Relaxed crystal structures

ErBi15Nb16O64 (P1), relaxed in r2SCAN:
{"group": "P1", "cell": {"a": 11.06, "b": 12.111, "c": 11.458, "alpha": 89.03, "beta": 58.7, "gamma": 87.4}, "sites": [["Er", "1a", 0.2777, 0.8804, 0.2212], ["Bi", "1a", 1.0009, 0.1222, 0.492], ["Bi", "1a", 0.5208, 0.3687, 0.4739], ["Bi", "1a", 0.2599, 0.6179, 0.7396], ["Bi", "1a", 0.7715, 0.8684, 0.7223], ["Bi", "1a", 0.5052, 0.1134, 0.9902], ["Bi", "1a", 0.0199, 0.3698, -0.0282], ["Bi", "1a", 0.7614, 0.6194, 0.2397], ["Bi", "1a", 0.3813, 0.0951, 0.381], ["Bi", "1a", 0.1465, 0.3914, 0.5789], ["Bi", "1a", 0.6353, 0.5974, 0.6349], ["Bi", "1a", 0.3967, 0.8909, 0.8295], ["Bi", "1a", 0.8838, 0.0987, 0.8822], ["Bi", "1a", 0.6448, 0.3895, 0.0806], ["Bi", "1a", 0.1358, 0.5997, 0.1316], ["Bi", "1a", 0.9056, 0.8883, 0.3288], ["Nb", "1a", 0.6474, 0.0765, 0.5851], ["Nb", "1a", 0.1376, 0.909, 0.6207], ["Nb", "1a", 0.8949, 0.5786, 0.8379], ["Nb", "1a", 0.3807, 0.4103, 0.8764], ["Nb", "1a", 0.1481, 0.0765, 0.0854], ["Nb", "1a", 0.6311, 0.909, 0.1275], ["Nb", "1a", 0.4, 0.5774, 0.3372], ["Nb", "1a", 0.884, 0.4114, 0.3741], ["Nb", "1a", 0.7643, 0.3187, 0.7287], ["Nb", "1a", 0.2637, 0.1696, 0.7314], ["Nb", "1a", 0.0173, 0.8179, 0.9763], ["Nb", "1a", 0.5069, 0.6729, 0.9901], ["Nb", "1a", 0.267, 0.3158, 0.2285], ["Nb", "1a", 0.7633, 0.1692, 0.234], ["Nb", "1a", 0.5189, 0.8171, 0.4785], ["Nb", "1a", 0.0173, 0.6726, 0.483], ["O", "1a", 0.0317, 0.8053, 0.6026], ["O", "1a", 0.749, 0.181, 0.6126], ["O", "1a", 0.8242, 0.9589, 0.5332], ["O", "1a", 0.2114, -0.0308, 0.4341], ["O", "1a", 0.0894, 1.0014, 0.2585], ["O", "1a", 0.9685, 0.0327, 0.6735], ["O", "1a", 0.7517, 0.0797, 0.3843], ["O", "1a", 0.3007, 0.8253, 0.5823], ["O", "1a", 0.2836, 0.3067, 0.844], ["O", "1a", 0.9957, 0.68, 0.8689], ["O", "1a", 0.0719, 0.4575, 0.7826], ["O", "1a", 0.4469, 0.4891, 0.7018], ["O", "1a", 0.3342, 0.5, 0.5129], ["O", "1a", 0.2057, 0.5287, 0.9301], ["O", "1a", -0.0019, 0.582, 0.6371], ["O", "1a", 0.5486, 0.3285, 0.8283], ["O", "1a", 0.5179, 0.8083, 0.1123], ["O", "1a", 0.2473, 0.1821, 0.1121], ["O", "1a", 0.3264, 0.9614, 0.0281], ["O", "1a", 0.6926, -0.014, 0.9531], ["O", "1a", 0.584, 1.0009, 0.7611], ["O", "1a", 0.4444, 0.0217, 0.1811], ["O", "1a", 0.2464, 0.0803, 0.8818], ["O", "1a", 0.7975, 0.8263, 1.0777], ["O", "1a", 0.7871, 0.3074, 0.3431], ["O", "1a", 0.4995, 0.6805, 0.3669], ["O", "1a", 0.573, 0.4562, 0.2836], ["O", "1a", 0.9494, 0.4886, 0.1989], ["O", "1a", 0.8326, 0.498, 0.0116], ["O", "1a", 0.7115, 0.5328, 0.4295], ["O", "1a", 0.5004, 0.5803, 0.1369], ["O", "1a", 0.0495, 0.328, 0.3307], ["O", "1a", 0.2419, 0.0555, 0.6382], ["O", "1a", 0.7917, 0.4349, 0.8126], ["O", "1a", 0.9567, 0.2623, 0.6323], ["O", "1a", 0.3075, 0.2807, 0.5796], ["O", "1a", 0.2193, 0.2047, 0.3828], ["O", "1a", 0.0717, 0.2262, 0.824], ["O", "1a", 0.7808, 0.4076, 0.5754], ["O", "1a", 0.4816, 0.1602, 0.6321], ["O", "1a", 0.48, 0.5567, 0.9052], ["O", "1a", 0.0433, 0.9332, 0.0631], ["O", "1a", 0.2072, 0.7587, 0.8874], ["O", "1a", 0.5568, 0.7812, 0.834], ["O", "1a", 0.4766, 0.7083, 0.6317], ["O", "1a", 0.3206, 0.7324, 0.0831], ["O", "1a", 0.0357, 0.9069, 0.8246], ["O", "1a", 0.7292, 0.6622, 0.8874], ["O", "1a", 0.729, 0.0544, 0.1522], ["O", "1a", 0.2961, 0.4317, 0.3121], ["O", "1a", 0.4566, 0.2545, 0.1392], ["O", "1a", 0.8057, 0.2773, 0.0793], ["O", "1a", 0.7251, 0.2072, 0.8776], ["O", "1a", 0.5734, 0.2275, 0.3306], ["O", "1a", 0.2816, 0.4053, 0.0771], ["O", "1a", 0.9805, 0.1582, 0.1313], ["O", "1a", 0.9907, 0.5573, 0.3968], ["O", "1a", 0.5455, 0.9341, 0.5628], ["O", "1a", 0.7098, 0.7618, 0.3832], ["O", "1a", 0.0683, 0.7861, 0.3358], ["O", "1a", 0.9735, 0.7107, 0.1353], ["O", "1a", 0.824, 0.7295, 0.575], ["O", "1a", 0.531, 0.9079, 0.3283], ["O", "1a", 0.2342, 0.6611, 0.386]]}

LuBi15Nb16O64 (P1), relaxed in r2SCAN:
{"group": "P1", "cell": {"a": 11.061, "b": 12.112, "c": 11.455, "alpha": 89.04, "beta": 58.68, "gamma": 87.42}, "sites": [["Lu", "1a", 0.2777, 0.8815, 0.2199], ["Bi", "1a", 0.9998, 0.1227, 0.4924], ["Bi", "1a", 0.5205, 0.3687, 0.4746], ["Bi", "1a", 0.2599, 0.618, 0.7396], ["Bi", "1a", 0.7714, 0.8684, 0.7224], ["Bi", "1a", 0.505, 0.1134, 0.99], ["Bi", "1a", 0.0197, 0.3699, -0.028], ["Bi", "1a", 0.7613, 0.6195, 0.24], ["Bi", "1a", 0.3808, 0.0948, 0.3808], ["Bi", "1a", 0.1463, 0.3914, 0.579], ["Bi", "1a", 0.6352, 0.5977, 0.6354], ["Bi", "1a", 0.3967, 0.8906, 0.8294], ["Bi", "1a", 0.8836, 0.0986, 0.8822], ["Bi", "1a", 0.6446, 0.3894, 0.0812], ["Bi", "1a", 0.1356, 0.5998, 0.1316], ["Bi", "1a", 0.9067, 0.888, 0.3292], ["Nb", "1a", 0.6471, 0.0764, 0.5852], ["Nb", "1a", 0.1379, 0.9088, 0.6201], ["Nb", "1a", 0.8943, 0.5787, 0.8384], ["Nb", "1a", 0.3802, 0.4103, 0.8768], ["Nb", "1a", 0.1479, 0.0767, 0.0852], ["Nb", "1a", 0.6308, 0.9089, 0.1278], ["Nb", "1a", 0.4001, 0.5771, 0.3377], ["Nb", "1a", 0.8838, 0.4115, 0.3743], ["Nb", "1a", 0.7638, 0.3189, 0.7292], ["Nb", "1a", 0.2635, 0.1695, 0.7313], ["Nb", "1a", 0.017, 0.818, 0.9764], ["Nb", "1a", 0.5062, 0.6732, 0.991], ["Nb", "1a", 0.2669, 0.3155, 0.2287], ["Nb", "1a", 0.7629, 0.1692, 0.2343], ["Nb", "1a", 0.5189, 0.8172, 0.4786], ["Nb", "1a", 0.0174, 0.6726, 0.4831], ["O", "1a", 0.0313, 0.8049, 0.6035], ["O", "1a", 0.7487, 0.1811, 0.6127], ["O", "1a", 0.8244, 0.9593, 0.5334], ["O", "1a", 0.2127, -0.0324, 0.4329], ["O", "1a", 0.0899, 1.0014, 0.2584], ["O", "1a", 0.969, 0.0327, 0.673], ["O", "1a", 0.7517, 0.0794, 0.3843], ["O", "1a", 0.3006, 0.825, 0.5829], ["O", "1a", 0.2835, 0.3066, 0.8441], ["O", "1a", 0.9954, 0.68, 0.8692], ["O", "1a", 0.0711, 0.4574, 0.7828], ["O", "1a", 0.4468, 0.4892, 0.7021], ["O", "1a", 0.3344, 0.4996, 0.5136], ["O", "1a", 0.2051, 0.5284, 0.9302], ["O", "1a", -0.0034, 0.5818, 0.6377], ["O", "1a", 0.5482, 0.3287, 0.8286], ["O", "1a", 0.5166, 0.8085, 0.1138], ["O", "1a", 0.2472, 0.1822, 0.1118], ["O", "1a", 0.3264, 0.9615, 0.0281], ["O", "1a", 0.6924, -0.0143, 0.9532], ["O", "1a", 0.584, 1.0009, 0.7612], ["O", "1a", 0.4437, 0.0216, 0.181], ["O", "1a", 0.2464, 0.0799, 0.8817], ["O", "1a", 0.7971, 0.8262, 1.0777], ["O", "1a", 0.7872, 0.3074, 0.3433], ["O", "1a", 0.4992, 0.6806, 0.3673], ["O", "1a", 0.573, 0.4562, 0.2842], ["O", "1a", 0.9494, 0.4885, 0.1989], ["O", "1a", 0.8321, 0.4981, 0.0122], ["O", "1a", 0.7115, 0.533, 0.4299], ["O", "1a", 0.5001, 0.5803, 0.1373], ["O", "1a", 0.0493, 0.3282, 0.3311], ["O", "1a", 0.242, 0.0554, 0.6377], ["O", "1a", 0.7906, 0.4349, 0.8136], ["O", "1a", 0.9563, 0.2625, 0.6327], ["O", "1a", 0.3072, 0.2806, 0.5799], ["O", "1a", 0.2187, 0.2043, 0.3829], ["O", "1a", 0.0716, 0.2259, 0.8243], ["O", "1a", 0.7809, 0.4077, 0.5757], ["O", "1a", 0.4815, 0.1602, 0.6322], ["O", "1a", 0.4785, 0.5573, 0.9064], ["O", "1a", 0.0427, 0.9333, 0.0636], ["O", "1a", 0.2068, 0.7585, 0.888], ["O", "1a", 0.5566, 0.7812, 0.8344], ["O", "1a", 0.4765, 0.7084, 0.6321], ["O", "1a", 0.32, 0.7333, 0.0844], ["O", "1a", 0.0359, 0.9069, 0.8246], ["O", "1a", 0.7284, 0.6624, 0.8884], ["O", "1a", 0.7286, 0.0546, 0.1521], ["O", "1a", 0.2965, 0.4311, 0.3123], ["O", "1a", 0.4563, 0.2542, 0.1393], ["O", "1a", 0.8057, 0.2773, 0.0794], ["O", "1a", 0.7248, 0.207, 0.8777], ["O", "1a", 0.5733, 0.2275, 0.331], ["O", "1a", 0.2811, 0.4053, 0.0775], ["O", "1a", 0.9803, 0.1582, 0.1315], ["O", "1a", 0.9908, 0.5578, 0.3964], ["O", "1a", 0.5451, 0.9341, 0.5635], ["O", "1a", 0.7095, 0.762, 0.3834], ["O", "1a", 0.0703, 0.7867, 0.3362], ["O", "1a", 0.9731, 0.7109, 0.1359], ["O", "1a", 0.824, 0.73, 0.5743], ["O", "1a", 0.5313, 0.9084, 0.3286], ["O", "1a", 0.2334, 0.6594, 0.388]]}

Bi16TaNb15O64 (P1), relaxed in r2SCAN:
{"group": "P1", "cell": {"a": 11.116, "b": 12.468, "c": 11.105, "alpha": 88.95, "beta": 60.31, "gamma": 88.88}, "sites": [["Bi", "1a", 0.2531, 0.8942, 0.2566], ["Bi", "1a", 0.9961, 0.1071, 0.4958], ["Bi", "1a", 0.5037, 0.3944, 0.5063], ["Bi", "1a", 0.2445, 0.6066, 0.7462], ["Bi", "1a", 0.7528, 0.8946, 0.7572], ["Bi", "1a", 0.4936, 0.106, 0.9966], ["Bi", "1a", 0.0034, 0.3942, 0.0057], ["Bi", "1a", 0.7434, 0.6067, 0.2473], ["Bi", "1a", 0.3795, 0.1446, 0.381], ["Bi", "1a", 0.1193, 0.3563, 0.6221], ["Bi", "1a", 0.6285, 0.6441, 0.6316], ["Bi", "1a", 0.3694, 0.8566, 0.8715], ["Bi", "1a", 0.879, 0.1445, 0.8806], ["Bi", "1a", 0.6185, 0.3568, 0.1222], ["Bi", "1a", 0.1284, 0.6444, 0.1312], ["Bi", "1a", 0.8683, 0.8554, 0.3712], ["Ta", "1a", 0.6279, 0.0582, 0.5974], ["Nb", "1a", 0.1474, 0.9317, 0.619], ["Nb", "1a", 0.8756, 0.5577, 0.8471], ["Nb", "1a", 0.397, 0.4318, 0.8692], ["Nb", "1a", 0.1255, 0.0577, 0.0977], ["Nb", "1a", 0.6476, 0.9317, 0.1187], ["Nb", "1a", 0.3759, 0.5585, 0.3478], ["Nb", "1a", 0.8973, 0.4318, 0.3686], ["Nb", "1a", 0.7502, 0.3081, 0.7225], ["Nb", "1a", 0.2732, 0.1812, 0.7437], ["Nb", "1a", 0.0004, 0.8078, 0.9725], ["Nb", "1a", 0.5221, 0.6819, 0.9942], ["Nb", "1a", 0.2508, 0.3081, 0.2227], ["Nb", "1a", 0.7722, 0.1821, 0.2434], ["Nb", "1a", 0.5012, 0.8091, 0.4731], ["Nb", "1a", 0.0221, 0.682, 0.4942], ["O", "1a", 0.094, 0.8241, 0.5435], ["O", "1a", 0.7054, 0.1845, 0.6625], ["O", "1a", 0.8158, 0.9826, 0.5589], ["O", "1a", 0.197, 0.0271, 0.4357], ["O", "1a", 0.0694, 0.9956, 0.2837], ["O", "1a", 0.9714, 0.0133, 0.6847], ["O", "1a", 0.7454, 0.1175, 0.4085], ["O", "1a", 0.3485, 0.896, 0.5087], ["O", "1a", 0.3436, 0.3237, 0.7946], ["O", "1a", 0.9568, 0.6847, 0.9129], ["O", "1a", 0.0678, 0.4814, 0.8074], ["O", "1a", 0.4464, 0.5269, 0.686], ["O", "1a", 0.3192, 0.4958, 0.534], ["O", "1a", 0.2212, 0.5134, 0.9352], ["O", "1a", -0.0027, 0.6176, 0.6583], ["O", "1a", 0.5984, 0.3962, 0.7587], ["O", "1a", 0.5942, 0.8239, 0.0433], ["O", "1a", 0.2078, 0.185, 0.1623], ["O", "1a", 0.3177, 0.9811, 0.0576], ["O", "1a", 0.6963, 0.0271, 0.9353], ["O", "1a", 0.5675, 0.9953, 0.7845], ["O", "1a", 0.4714, 0.0134, 0.1849], ["O", "1a", 0.2467, 0.1171, 0.9086], ["O", "1a", 0.8486, 0.8965, 1.0081], ["O", "1a", 0.8436, 0.3241, 0.2937], ["O", "1a", 0.4591, 0.6849, 0.4121], ["O", "1a", 0.568, 0.4809, 0.3075], ["O", "1a", 0.9461, 0.5273, 0.186], ["O", "1a", 0.819, 0.4952, 0.0329], ["O", "1a", 0.7208, 0.5133, 0.4355], ["O", "1a", 0.4973, 0.6171, 0.1582], ["O", "1a", 0.0984, 0.3962, 0.259], ["O", "1a", 0.2162, 0.0736, 0.6717], ["O", "1a", 0.8349, 0.4345, 0.7843], ["O", "1a", 0.9424, 0.2303, 0.6818], ["O", "1a", 0.3214, 0.2765, 0.5608], ["O", "1a", 0.1941, 0.2457, 0.4089], ["O", "1a", 0.096, 0.2641, 0.8102], ["O", "1a", 0.8715, 0.3649, 0.5319], ["O", "1a", 0.4719, 0.1437, 0.634], ["O", "1a", 0.467, 0.5738, 0.921], ["O", "1a", 0.0842, 0.9346, 0.0358], ["O", "1a", 0.1919, 0.7306, 0.9329], ["O", "1a", 0.5711, 0.7765, 0.8109], ["O", "1a", 0.4444, 0.7455, 0.6588], ["O", "1a", 0.3461, 0.764, 0.0605], ["O", "1a", 0.122, 0.8653, 0.7823], ["O", "1a", 0.7225, 0.6446, 0.8831], ["O", "1a", 0.7171, 0.0738, 0.1707], ["O", "1a", 0.3347, 0.4348, 0.2862], ["O", "1a", 0.4426, 0.2309, 0.1827], ["O", "1a", 0.8209, 0.2765, 0.0608], ["O", "1a", 0.6947, 0.2462, 0.9078], ["O", "1a", 0.5959, 0.2641, 0.3103], ["O", "1a", 0.3722, 0.366, 0.0327], ["O", "1a", 0.9724, 0.1449, 0.1341], ["O", "1a", 0.9666, 0.5736, 0.4219], ["O", "1a", 0.5854, 0.9336, 0.5352], ["O", "1a", 0.6937, 0.7301, 0.432], ["O", "1a", 0.0711, 0.7762, 0.3106], ["O", "1a", 0.9435, 0.7465, 0.1593], ["O", "1a", 0.8463, 0.7646, 0.5604], ["O", "1a", 0.6226, 0.8654, 0.2817], ["O", "1a", 0.2227, 0.6451, 0.3838]]}

Bi15InNb16O64 (P1), relaxed in r2SCAN:
{"group": "P1", "cell": {"a": 11.442, "b": 12.084, "c": 11.051, "alpha": 87.4, "beta": 58.78, "gamma": 88.94}, "sites": [["In", "1a", 0.2969, 0.8418, 0.2299], ["Bi", "1a", 0.9893, 0.1397, 0.4886], ["Bi", "1a", 0.5453, 0.3454, 0.4788], ["Bi", "1a", 0.2439, 0.6421, 0.7416], ["Bi", "1a", 0.799, 0.849, 0.7303], ["Bi", "1a", 0.4909, 0.1418, 0.9895], ["Bi", "1a", 0.0444, 0.3457, -0.021], ["Bi", "1a", 0.7432, 0.6394, 0.2415], ["Bi", "1a", 0.3907, 0.1185, 0.3594], ["Bi", "1a", 0.1507, 0.371, 0.6051], ["Bi", "1a", 0.6378, 0.6171, 0.6151], ["Bi", "1a", 0.399, 0.8708, 0.8651], ["Bi", "1a", 0.8838, 0.1197, 0.8676], ["Bi", "1a", 0.6515, 0.3679, 0.1043], ["Bi", "1a", 0.1373, 0.6227, 0.1168], ["Bi", "1a", 0.9066, 0.867, 0.3515], ["Nb", "1a", 0.64, 0.0669, 0.6126], ["Nb", "1a", 0.1528, 0.9169, 0.6003], ["Nb", "1a", 0.8901, 0.5675, 0.8619], ["Nb", "1a", 0.395, 0.4193, 0.8597], ["Nb", "1a", 0.1449, 0.0656, 0.1103], ["Nb", "1a", 0.6418, 0.9198, 0.1147], ["Nb", "1a", 0.3918, 0.5705, 0.3604], ["Nb", "1a", 0.8987, 0.4203, 0.357], ["Nb", "1a", 0.7496, 0.3275, 0.742], ["Nb", "1a", 0.2867, 0.1574, 0.7257], ["Nb", "1a", -0.0013, 0.8273, 0.9909], ["Nb", "1a", 0.534, 0.6617, 0.9812], ["Nb", "1a", 0.2493, 0.3277, 0.2435], ["Nb", "1a", 0.7906, 0.1586, 0.2264], ["Nb", "1a", 0.5022, 0.8273, 0.4956], ["Nb", "1a", 0.041, 0.6623, 0.4766], ["O", "1a", 0.0617, 0.7989, 0.589], ["O", "1a", 0.7213, 0.186, 0.6394], ["O", "1a", 0.7938, 0.96, 0.5714], ["O", "1a", 0.2593, -0.0493, 0.3977], ["O", "1a", 0.0469, 1.0138, 0.3033], ["O", "1a", 1.0044, 0.0257, 0.6398], ["O", "1a", 0.7423, 0.0783, 0.3941], ["O", "1a", 0.3012, 0.8288, 0.5988], ["O", "1a", 0.3114, 0.3031, 0.8315], ["O", "1a", 0.976, 0.6814, 0.8918], ["O", "1a", 0.0457, 0.4565, 0.8171], ["O", "1a", 0.4918, 0.4763, 0.668], ["O", "1a", 0.2942, 0.5126, 0.5516], ["O", "1a", 0.2452, 0.5302, 0.9027], ["O", "1a", -0.0066, 0.578, 0.6449], ["O", "1a", 0.5481, 0.3315, 0.8468], ["O", "1a", 0.5258, 0.8112, 0.1165], ["O", "1a", 0.2267, 0.1854, 0.1335], ["O", "1a", 0.2984, 0.9592, 0.0743], ["O", "1a", 0.736, -0.0288, 0.9201], ["O", "1a", 0.5455, 1.0142, 0.8058], ["O", "1a", 0.5019, 0.0382, 0.1496], ["O", "1a", 0.2439, 0.0739, 0.8912], ["O", "1a", 0.7947, 0.8278, 1.0912], ["O", "1a", 0.8141, 0.3051, 0.3266], ["O", "1a", 0.4786, 0.683, 0.3903], ["O", "1a", 0.5424, 0.4574, 0.3199], ["O", "1a", 0.9908, 0.4793, 0.1683], ["O", "1a", 0.8013, 0.5065, 0.0523], ["O", "1a", 0.7433, 0.5292, 0.4035], ["O", "1a", 0.4932, 0.5765, 0.1455], ["O", "1a", 0.0475, 0.329, 0.3458], ["O", "1a", 0.2593, 0.0552, 0.6221], ["O", "1a", 0.7785, 0.4328, 0.8408], ["O", "1a", 0.9232, 0.2482, 0.6808], ["O", "1a", 0.3396, 0.281, 0.5547], ["O", "1a", 0.1965, 0.1993, 0.4085], ["O", "1a", 0.1106, 0.234, 0.7942], ["O", "1a", 0.7969, 0.41, 0.5755], ["O", "1a", 0.4873, 0.1554, 0.6236], ["O", "1a", 0.5088, 0.558, 0.8813], ["O", "1a", 0.0286, 0.93, 0.0922], ["O", "1a", 0.1741, 0.7506, 0.9298], ["O", "1a", 0.5912, 0.7857, 0.8158], ["O", "1a", 0.4488, 0.7059, 0.6681], ["O", "1a", 0.3573, 0.736, 0.047], ["O", "1a", 0.0481, 0.9065, 0.8231], ["O", "1a", 0.7361, 0.6607, 0.8876], ["O", "1a", 0.761, 0.0545, 0.1269], ["O", "1a", 0.2741, 0.4341, 0.3434], ["O", "1a", 0.425, 0.2534, 0.1807], ["O", "1a", 0.8426, 0.2755, 0.0475], ["O", "1a", 0.6954, 0.2064, 0.9165], ["O", "1a", 0.6122, 0.2355, 0.2907], ["O", "1a", 0.2959, 0.4097, 0.0765], ["O", "1a", 0.9904, 0.1554, 0.124], ["O", "1a", 1.0129, 0.5561, 0.3788], ["O", "1a", 0.5304, 0.9302, 0.5959], ["O", "1a", 0.6771, 0.7491, 0.4293], ["O", "1a", 0.0938, 0.7831, 0.3071], ["O", "1a", 0.9444, 0.71, 0.171], ["O", "1a", 0.8655, 0.7361, 0.5413], ["O", "1a", 0.5506, 0.9137, 0.3302], ["O", "1a", 0.2472, 0.67, 0.3685]]}

YBi15Nb16O64 (P1), relaxed in r2SCAN:
{"group": "P1", "cell": {"a": 11.064, "b": 12.115, "c": 11.464, "alpha": 88.97, "beta": 58.72, "gamma": 87.35}, "sites": [["Y", "1a", 0.277, 0.8783, 0.2235], ["Bi", "1a", 1.002, 0.1222, 0.4917], ["Bi", "1a", 0.5211, 0.3687, 0.4731], ["Bi", "1a", 0.2599, 0.6181, 0.7396], ["Bi", "1a", 0.7712, 0.8681, 0.7224], ["Bi", "1a", 0.5054, 0.1141, 0.9904], ["Bi", "1a", 0.0199, 0.3691, -0.0282], ["Bi", "1a", 0.7613, 0.6193, 0.2395], ["Bi", "1a", 0.3817, 0.0956, 0.3814], ["Bi", "1a", 0.1465, 0.3914, 0.5792], ["Bi", "1a", 0.635, 0.5969, 0.6344], ["Bi", "1a", 0.3966, 0.8913, 0.8299], ["Bi", "1a", 0.8838, 0.0987, 0.8822], ["Bi", "1a", 0.6449, 0.3897, 0.0803], ["Bi", "1a", 0.1358, 0.5994, 0.1318], ["Bi", "1a", 0.9035, 0.8891, 0.3288], ["Nb", "1a", 0.6475, 0.0766, 0.5853], ["Nb", "1a", 0.1368, 0.9093, 0.6217], ["Nb", "1a", 0.8958, 0.5784, 0.8375], ["Nb", "1a", 0.3811, 0.4103, 0.876], ["Nb", "1a", 0.1482, 0.0766, 0.0858], ["Nb", "1a", 0.6317, 0.9091, 0.1271], ["Nb", "1a", 0.3995, 0.5777, 0.3369], ["Nb", "1a", 0.8838, 0.4112, 0.3741], ["Nb", "1a", 0.7645, 0.3187, 0.7286], ["Nb", "1a", 0.2638, 0.1697, 0.7316], ["Nb", "1a", 0.0176, 0.8178, 0.9765], ["Nb", "1a", 0.5084, 0.6721, 0.9886], ["Nb", "1a", 0.2669, 0.3162, 0.2284], ["Nb", "1a", 0.7637, 0.1693, 0.2337], ["Nb", "1a", 0.5186, 0.817, 0.4785], ["Nb", "1a", 0.0167, 0.6722, 0.4831], ["O", "1a", 0.0324, 0.8057, 0.6014], ["O", "1a", 0.749, 0.1807, 0.6127], ["O", "1a", 0.8233, 0.958, 0.5333], ["O", "1a", 0.2101, -0.0286, 0.4357], ["O", "1a", 0.0871, 1.002, 0.2593], ["O", "1a", 0.9678, 0.0329, 0.6739], ["O", "1a", 0.7516, 0.0801, 0.3845], ["O", "1a", 0.3007, 0.8257, 0.5817], ["O", "1a", 0.2837, 0.3069, 0.8441], ["O", "1a", 0.996, 0.68, 0.8687], ["O", "1a", 0.0723, 0.4574, 0.7827], ["O", "1a", 0.4469, 0.4888, 0.7013], ["O", "1a", 0.3337, 0.5004, 0.5122], ["O", "1a", 0.2069, 0.5294, 0.93], ["O", "1a", -0.0003, 0.582, 0.6366], ["O", "1a", 0.5487, 0.3282, 0.828], ["O", "1a", 0.5205, 0.8078, 0.1099], ["O", "1a", 0.2472, 0.182, 0.1126], ["O", "1a", 0.3261, 0.9617, 0.0282], ["O", "1a", 0.6931, -0.0135, 0.953], ["O", "1a", 0.5838, 1.0009, 0.7611], ["O", "1a", 0.4461, 0.0227, 0.1811], ["O", "1a", 0.2463, 0.0807, 0.8821], ["O", "1a", 0.798, 0.8266, 1.0775], ["O", "1a", 0.787, 0.3074, 0.343], ["O", "1a", 0.4991, 0.6804, 0.3665], ["O", "1a", 0.5726, 0.4563, 0.2833], ["O", "1a", 0.949, 0.4886, 0.1992], ["O", "1a", 0.8328, 0.4979, 0.0113], ["O", "1a", 0.7111, 0.5324, 0.4291], ["O", "1a", 0.5005, 0.5803, 0.1365], ["O", "1a", 0.0496, 0.3279, 0.3302], ["O", "1a", 0.2414, 0.0557, 0.6391], ["O", "1a", 0.7924, 0.4348, 0.8118], ["O", "1a", 0.9567, 0.2622, 0.6321], ["O", "1a", 0.3079, 0.2808, 0.5795], ["O", "1a", 0.2198, 0.2052, 0.3827], ["O", "1a", 0.0718, 0.2267, 0.824], ["O", "1a", 0.7804, 0.4072, 0.5753], ["O", "1a", 0.4815, 0.1599, 0.6322], ["O", "1a", 0.4828, 0.5558, 0.9032], ["O", "1a", 0.0439, 0.9332, 0.0625], ["O", "1a", 0.2075, 0.759, 0.8865], ["O", "1a", 0.557, 0.7811, 0.8334], ["O", "1a", 0.4762, 0.708, 0.6312], ["O", "1a", 0.3216, 0.7305, 0.0811], ["O", "1a", 0.0351, 0.9069, 0.8246], ["O", "1a", 0.7301, 0.662, 0.8863], ["O", "1a", 0.7301, 0.0542, 0.1521], ["O", "1a", 0.2952, 0.4323, 0.3121], ["O", "1a", 0.4565, 0.2553, 0.1389], ["O", "1a", 0.8058, 0.2775, 0.0792], ["O", "1a", 0.725, 0.2074, 0.8777], ["O", "1a", 0.5736, 0.2276, 0.33], ["O", "1a", 0.282, 0.4055, 0.0767], ["O", "1a", 0.9806, 0.1584, 0.1309], ["O", "1a", 0.9901, 0.5565, 0.3979], ["O", "1a", 0.5455, 0.9339, 0.5623], ["O", "1a", 0.7096, 0.7613, 0.3834], ["O", "1a", 0.0647, 0.7849, 0.3358], ["O", "1a", 0.9738, 0.7104, 0.1343], ["O", "1a", 0.8238, 0.7285, 0.5766], ["O", "1a", 0.5309, 0.9074, 0.3278], ["O", "1a", 0.2346, 0.6628, 0.3838]]}
